Relaxed structures: I4/mmm In(110) on Pnma CaH2(100)

9 cells of In(110) on 4 of CaH2(100), with [1-1-1] along [021]; the film is strained by +0.1% and −3.6% in the plane and +4.0% along its normal. The learned potential PET-MAD placed the film on the substrate, for up to three pairs of terminations. DFT then relaxed up to 6 Å on each side of the interface, with the rest of the substrate held and the rest of the film rigid, and the same atoms of each slab alone.

The strained slab of I4/mmm In(110) alone (In45), relaxed in r2SCAN+rVV10:
45
Lattice="7.0857 6.7632 0 -7.0857 6.7632 0 0 0 23.04" pbc="T T F"
In 0.895 2.041 6.503
In -1.467 4.296 6.503
In 3.257 4.296 6.503
In -3.829 6.55 6.503
In 0.895 6.55 6.503
In 5.619 6.55 6.503
In -1.467 8.805 6.503
In 3.257 8.805 6.503
In 0.895 11.059 6.503
In -1.466 2.042 9.035
In -3.828 4.296 9.035
In 0.896 4.296 9.035
In -6.19 6.551 9.035
In -1.466 6.551 9.035
In 3.258 6.551 9.035
In -3.828 8.805 9.035
In 0.896 8.805 9.035
In -1.466 11.059 9.035
In 0.898 2.042 11.519
In -1.464 4.297 11.519
In 3.26 4.297 11.519
In -3.826 6.551 11.519
In 0.898 6.551 11.519
In 5.622 6.551 11.519
In -1.464 8.805 11.519
In 3.26 8.805 11.519
In 0.898 11.06 11.519
In -1.465 2.036 13.905
In -3.827 4.291 13.905
In 0.897 4.291 13.905
In -6.189 6.545 13.905
In -1.465 6.545 13.905
In 3.259 6.545 13.905
In -3.827 8.8 13.905
In 0.897 8.8 13.905
In -1.465 11.054 13.905
In 0.897 2.039 16.308
In -1.465 4.293 16.308
In 3.259 4.293 16.308
In -3.827 6.548 16.308
In 0.897 6.548 16.308
In 5.62 6.548 16.308
In -1.465 8.802 16.308
In 3.259 8.802 16.308
In 0.897 11.057 16.308
